Relaxed surfaces of Y3Sb5O12 (I-43m)

Miller indices refer to the conventional cell with roughly a = 10.8 Å. A slab's termination, or an adsorbate's site, needn't be the most stable one. Unless it was free, the lattice is the bulk crystal's, which may come from another functional.

A (332) slab (120 O, 50 Sb and 30 Y atoms), relaxed in r2SCAN with the first 79 atoms held:
200
Lattice="15.255 0 0 0 17.8881 0 0 0 27.8853" pbc="T T F"
O 3.789 11.393 11.719
O 11.466 11.393 11.719
O 3.652 2.543 11.789
O 11.603 2.543 11.789
Sb 2.155 4.171 11.861
Sb 13.1 4.171 11.861
Y 5.721 4.065 12.086
Y 9.534 4.065 12.086
O 3.789 5.193 12.221
O 11.466 5.193 12.221
O 2.265 8.793 12.179
O 5.363 8.772 12.223
O 9.892 8.772 12.223
O 12.99 8.793 12.179
O 3.976 14.252 12.25
O 11.279 14.252 12.25
O 2.126 17.829 12.249
O 13.129 17.829 12.249
Sb 0 0.496 12.511
Sb 3.93 0.739 12.626
Sb 11.325 0.739 12.626
O 0 13.788 12.695
Sb 7.628 1.13 12.81
O 7.628 4.909 12.906
O 1.526 11.186 13.155
O 13.729 11.186 13.155
Y 1.907 15.449 13.235
Y 13.348 15.449 13.235
O 6.103 2.246 13.336
O 9.152 2.246 13.336
O 0 7.47 13.448
O 6.102 11.048 13.448
O 9.153 11.048 13.448
O 0 16.618 13.364
Sb 5.473 15.343 13.46
Sb 9.782 15.343 13.46
Sb 7.628 12.32 13.74
Y 3.814 12.196 13.81
Y 11.441 12.196 13.81
Sb 0 12.221 13.95
O 3.838 16.271 14.019
O 11.417 16.271 14.019
O 3.976 7.422 14.089
O 11.279 7.422 14.089
Sb 5.473 9.05 14.161
Sb 9.782 9.05 14.161
Y 1.907 8.944 14.385
Y 13.348 8.944 14.385
O 3.652 1.242 14.549
O 11.603 1.242 14.549
O 5.501 4.82 14.549
O 9.754 4.82 14.549
O 3.838 10.072 14.521
O 11.417 10.072 14.521
O 2.265 13.65 14.523
O 5.363 13.671 14.478
O 9.892 13.671 14.478
O 12.99 13.65 14.523
Sb 7.628 5.374 14.811
Sb 3.698 5.617 14.925
Sb 11.557 5.617 14.925
O 7.628 0.779 14.995
Sb 0 6.009 15.11
O 0 9.787 15.206
Y 5.721 2.439 15.535
Y 9.534 2.439 15.535
O 6.102 16.065 15.455
O 9.153 16.065 15.455
O 1.524 7.124 15.636
O 13.731 7.124 15.636
O 7.628 3.609 15.664
O 7.628 12.349 15.748
O 1.526 15.926 15.748
O 13.729 15.926 15.748
Sb 2.155 2.334 15.76
Sb 13.1 2.334 15.76
Sb 0 17.199 16.04
Y 3.814 17.075 16.11
Y 11.441 17.075 16.11
O 3.666 4.085 7.732
O 11.589 4.085 7.732
O 0 3.902 8.232
Sb 5.118 5.203 8.498
Sb 10.137 5.203 8.498
Y 1.706 5.447 8.636
Y 13.55 5.447 8.636
O 0 6.655 8.558
O 1.588 1.271 8.769
O 13.668 1.271 8.769
O 6.147 0.817 8.944
O 9.108 0.817 8.944
O 0 15.841 8.95
Sb 7.628 2.18 9.131
Y 3.616 2.385 9.194
Y 11.639 2.385 9.194
O 3.717 6.343 9.254
O 11.538 6.343 9.254
Sb 0 2.339 9.427
O 4.301 15.61 9.502
O 10.954 15.61 9.502
Y 1.789 17.1 9.713
Y 13.466 17.1 9.713
O 5.382 3.717 9.838
O 9.873 3.717 9.838
O 3.811 0.237 9.955
O 11.444 0.237 9.955
O 2.196 3.78 9.988
O 13.059 3.78 9.988
O 5.754 13.049 10.013
O 9.501 13.049 10.013
O 3.911 9.351 10.051
O 11.344 9.351 10.051
Sb 5.475 17.179 10.076
Sb 9.78 17.179 10.076
Sb 3.89 13.805 10.287
Sb 11.365 13.805 10.287
Sb 0 14.31 10.31
O 7.628 9.036 10.558
Sb 7.628 13.544 10.673
O 0 17.787 10.701
Sb 2.353 10.298 10.929
Sb 12.902 10.298 10.929
Y 5.723 10.395 10.882
Y 9.532 10.395 10.882
O 6.073 6.317 10.999
O 9.182 6.317 10.999
O 1.645 15.223 11.01
O 13.61 15.223 11.01
O 7.628 2.414 11.119
O 1.508 6.091 11.091
O 13.747 6.091 11.091
O 7.628 11.695 11.159
Y 3.901 7.293 11.258
Y 11.354 7.293 11.258
Sb 0 7.402 11.382
Sb 7.628 7.344 11.683
Sb 7.628 17.108 16.192
O 3.822 3.224 16.336
O 11.433 3.224 16.336
O 3.641 12.277 16.384
O 11.614 12.277 16.384
Sb 1.965 13.915 16.406
Sb 13.29 13.915 16.406
O 2.247 0.6 16.736
O 13.008 0.6 16.736
O 5.402 0.611 16.847
O 9.853 0.611 16.847
O 4.025 6.111 16.832
O 11.23 6.111 16.832
O 2.134 9.739 16.766
O 13.122 9.739 16.766
Sb 3.954 10.366 16.84
Sb 11.301 10.366 16.84
Y 5.674 13.692 16.751
Y 9.581 13.692 16.751
Sb 0 10.196 17.128
O 0 5.649 17.238
O 3.619 14.911 17.153
O 11.636 14.911 17.153
Sb 7.628 10.937 17.264
O 7.628 14.529 17.359
O 1.525 2.989 17.676
O 13.73 2.989 17.676
Y 1.879 7.187 17.858
Y 13.376 7.187 17.858
O 6.09 11.894 17.912
O 9.165 11.894 17.912
O 6.168 2.87 17.986
O 9.087 2.87 17.986
Sb 7.628 4.173 17.991
O 0 17.098 17.991
Sb 5.329 7.112 18.054
Sb 9.926 7.112 18.054
O 0 8.481 18.069
Y 3.664 4.139 18.408
Y 11.591 4.139 18.408
Sb 0 4.138 18.611
O 3.801 8.171 18.561
O 11.454 8.171 18.561
O 3.925 17.211 18.613
O 11.33 17.211 18.613
Sb 5.412 1.006 18.797
Sb 9.843 1.006 18.797
O 5.651 14.955 18.884
O 9.604 14.955 18.884
Sb 7.628 15.629 18.943
Y 1.804 0.858 18.961
Y 13.451 0.858 18.961
O 2.123 5.424 18.975
O 13.132 5.424 18.975
O 5.378 5.469 19.065
O 9.877 5.469 19.065
O 3.804 1.998 19.234
O 11.451 1.998 19.234
Sb 3.732 15.395 19.22
Sb 11.523 15.395 19.22
Sb 0 15.787 19.536
O 0 1.545 19.695
O 1.619 16.697 20.059
O 13.636 16.697 20.059

A (310) slab (72 O, 30 Sb and 18 Y atoms), relaxed in r2SCAN with the first 52 atoms held:
120
Lattice="10.7869 0 0 -5.3935 17.0556 0 0 0 26.7352" pbc="T T F"
O 6.897 7.36 11.313
O 4.316 16.021 11.272
O -1.078 16.065 11.25
Sb 2.615 11.887 11.477
Sb 2.346 3.411 11.581
Sb 8.441 3.411 11.581
Sb -2.779 11.991 11.685
O 1.503 16.518 11.85
O 4.316 7.813 11.912
O -1.078 7.857 11.89
O -3.89 16.228 11.995
O -1.503 10.502 12.119
Sb 5.393 14.608 12.101
O 1.113 2.048 12.263
Y 0 5.969 12.434
O 3.89 10.647 12.408
Y 0 14.497 12.434
O 9.054 1.51 12.532
Sb 5.393 6.302 12.545
O 1.078 9.902 12.572
O 6.471 9.924 12.616
O -1.113 4.093 12.945
O 1.733 12.694 13.091
Sb 2.779 0.104 13.235
Y -2.697 8.528 13.287
Y 2.697 8.528 13.287
Sb 2.779 16.952 13.339
O 1.733 4.362 13.483
O -1.113 12.963 13.629
O 6.471 7.131 13.957
O 1.078 7.153 14.002
Sb 5.393 10.753 14.029
O -1.733 15.546 14.042
Y 0 2.558 14.14
Y 0 11.086 14.14
O 3.89 6.409 14.165
O 1.113 15.008 14.311
Sb 5.393 2.447 14.472
O -1.503 6.554 14.455
O 6.897 0.827 14.579
O 1.503 0.537 14.724
O -1.078 9.199 14.683
O 4.316 9.243 14.661
Sb 8.008 5.065 14.889
Sb -2.346 13.645 14.992
Sb 2.346 13.645 14.992
Sb 2.615 5.169 15.096
O 4.316 1.035 15.301
O 9.709 0.991 15.323
O 6.897 9.696 15.261
O 1.503 9.406 15.406
Sb 0 7.786 15.512
Sb 4.898 15.707 7.495
Sb 2.506 1.553 8.198
O -4.373 14.685 8.204
O 3.751 14.29 8.311
O -1.246 14.56 8.512
O 1.163 6.353 8.712
O 4.143 16.95 8.835
O 1.369 0.245 9.043
O 3.88 0.744 9.224
Y 0.186 4.524 9.181
Sb -0.233 13.123 9.183
O 1.122 16.906 9.222
O 3.646 8.422 9.29
Y 5.287 12.897 9.267
O 1.772 2.941 9.442
O 4.088 11.215 9.747
Y -2.769 15.485 9.714
Sb 2.759 6.831 9.83
Y 2.613 15.526 9.855
O 9.664 2.881 10.174
Sb -2.3 7.296 10.199
O 6.968 11.209 10.164
O 1.05 13.982 10.417
O -1.565 5.537 10.503
Sb 5.429 0.569 10.595
Y -0.144 0.812 10.569
Y 5.11 9.629 10.593
O -4.211 13.962 10.712
O -1.385 13.108 10.851
O 1.084 4.793 11.045
Sb 0.159 9.335 10.997
O 3.887 13.428 11.188
O 1.487 7.683 11.261
O 3.974 3.739 15.494
O 1.178 12.176 15.63
O 9.424 4.001 15.715
Y 5.291 7.675 15.782
O 6.596 3.119 15.873
Y -0.142 16.21 15.929
Sb 5.397 16.461 15.906
O -1.624 11.564 16.091
O 1.06 3.059 16.203
O -1.101 14.194 16.398
Sb -2.401 9.795 16.496
Y 2.552 1.409 16.727
O 7.096 5.745 16.679
Y 8.018 1.498 16.813
Sb 2.571 10.293 16.849
O 4.171 6.033 17.021
O 3.664 16.321 17.146
O 1.654 14.16 17.22
O 1.005 0.098 17.366
Sb -0.238 3.909 17.4
Y 5.26 3.977 17.406
Y 0.082 12.588 17.38
O 6.675 8.321 17.505
O 3.565 8.565 17.542
O 1.232 16.862 17.72
O -1.344 17.04 17.676
O 9.478 2.506 18.047
O 1.059 10.699 17.991
O 3.757 2.625 18.284
O 6.405 2.354 18.36
Sb 7.347 6.769 18.403
Sb 2.472 15.521 18.398
Sb 3.705 6.934 18.658
Sb 4.969 1.129 18.996
O 5.589 6.32 19.187

A (110) slab (96 O, 40 Sb and 24 Y atoms), relaxed in r2SCAN with the first 66 atoms held:
160
Lattice="9.3418 0 0 -3.1139 17.615 0 0 0 30.5563" pbc="T T F"
O 3.85 0.881 12.228
O 5.585 5.312 12.229
O 1 5.472 12.228
O 6.963 9.688 12.228
O -0.642 14.12 12.229
O 4.114 14.279 12.228
Sb 4.813 0 13.753
Sb 7.582 2.488 13.753
O 5.626 2.615 13.753
Sb 1.51 4.27 13.753
O 8.115 4.375 13.753
O 3.492 4.591 13.753
Sb 4.873 6.319 13.753
O 6.963 7.046 13.753
Sb -1.415 8.807 13.753
Sb 1.354 11.296 13.753
O -0.602 11.423 13.753
Sb 4.623 13.077 13.753
O 1.887 13.183 13.753
O 6.606 13.398 13.753
Sb -1.354 15.127 13.753
O 0.736 15.853 13.753
O 3.85 0.881 15.279
O 5.585 5.312 15.278
O 1 5.472 15.279
O 6.963 9.688 15.279
O -0.642 14.12 15.278
O 4.114 14.279 15.279
Y 4.671 3.303 15.66
Y 7.785 5.505 15.66
Y -1.557 12.11 15.66
Y 1.557 14.312 15.66
Sb 1.759 1.244 15.908
O 7.228 2.989 15.879
Sb 1.354 7.563 15.908
Sb 4.873 10.052 15.908
O 1 11.797 15.879
Sb 4.468 16.371 15.908
O 2.471 3.068 16.018
O -0.602 7.5 16.018
O 5.585 11.875 16.018
O 2.512 16.307 16.018
O 7.228 0.347 17.405
O 0.378 2.108 17.405
O 1 9.154 17.405
O 3.492 10.916 17.405
O 2.471 0.427 17.542
O 1.887 6.62 17.542
Sb 4.623 6.673 17.451
O 5.585 9.235 17.542
O 5.001 15.427 17.542
Sb -1.604 15.48 17.451
Y 4.671 0 17.567
O 5.001 2.216 17.592
Y 1.557 4.404 17.567
O -0.642 4.831 17.592
Y -1.557 8.807 17.567
O -1.227 11.024 17.592
Y 4.671 13.211 17.567
O 2.471 13.639 17.592
Sb 7.737 2.269 17.683
O 4.114 4.75 17.729
O 6.606 6.512 17.729
Sb 1.51 11.076 17.683
O -2.114 13.558 17.729
O 0.378 15.32 17.729
O 8.564 1.084 7.61
O 2.286 9.9 7.817
O 0.961 5.722 7.856
Sb -1.019 5.869 8.097
O 2.51 3.03 8.207
O 5.493 11.983 8.241
Y 1.208 1.207 8.264
Sb 4.403 3.498 8.272
O -0.666 7.825 8.272
Y 4.306 9.996 8.308
Sb -1.894 12.296 8.287
Sb 1.555 14.713 8.259
O 2.408 16.513 8.261
Y 4.663 16.904 8.296
O 3.997 7.737 8.382
Y 1.617 7.879 8.353
O -2.335 16.519 8.352
O 4.075 4.931 9.609
Sb 1.42 11.123 9.639
O 4.894 2.262 9.718
Sb 7.655 2.441 9.702
O -1.414 11.065 9.713
O -2.218 13.716 9.667
O 2.506 13.852 9.733
O 0.293 15.473 9.686
Y 1.556 4.559 9.81
O -0.644 4.929 9.834
O 6.624 6.71 9.789
O 2.454 0.46 9.971
O 0.307 2.2 10.045
Y -1.518 8.78 10.049
O 5.579 9.34 9.996
Y 4.627 13.195 10.028
O 4.961 15.46 9.98
Sb -1.718 15.7 10.028
Y 4.69 0.06 10.074
O 7.152 0.478 10.087
Sb 4.678 6.909 10.058
O 3.421 11.089 10.087
O 1.971 6.743 10.186
O 0.917 9.275 10.18
O 2.544 3.131 11.32
O 2.495 16.259 11.45
O 7.129 3.09 11.518
O -0.58 7.477 11.527
O 0.919 11.923 11.515
O 5.65 11.908 11.458
Sb 1.824 1.361 11.645
Sb 4.976 10.088 11.715
Sb 4.429 16.292 11.704
Y 7.751 5.486 11.824
Y 4.715 3.342 11.884
Sb 1.347 7.496 11.866
Y -1.47 12.118 11.862
Y 1.515 14.248 11.863
O 2.517 16.248 19.128
O 2.547 3.102 19.182
O 4.095 7.429 19.229
O -0.654 7.488 19.201
O -2.083 16.169 19.232
Sb -1.694 11.901 19.318
O 5.615 12.038 19.333
Sb 1.845 14.456 19.278
Sb 4.478 3.03 19.412
Sb 8.08 5.629 19.402
Y 1.526 7.628 19.545
Y 1.577 1.161 19.588
Y 4.641 9.819 19.569
O 4.102 0.897 19.655
O 8.694 0.885 19.691
O 0.909 5.297 19.671
O 7.192 9.86 19.709
Y 4.669 16.47 19.675
O 2.354 9.727 19.757
O 3.899 13.985 19.81
Sb 7.757 2.165 20.862
Sb 1.604 11.107 20.93
O 0.393 2.721 21.109
O 6.645 0.471 21.169
Sb 4.455 6.847 21.194
O 3.73 11.309 21.203
Sb 4.982 12.826 21.233
Sb -1.668 15.733 21.211
O 5.204 8.652 21.33
O 2.573 7.102 21.407
O 0.186 9.866 21.433
O 5.777 15.761 21.422
O -1.127 17.568 21.379
Sb 4.614 0.571 21.572
O 4.457 2.479 21.623
Sb 0.975 4.606 21.569
O -0.781 5.389 21.584
Sb 7.419 9.618 21.71
O 6.739 11.457 21.724
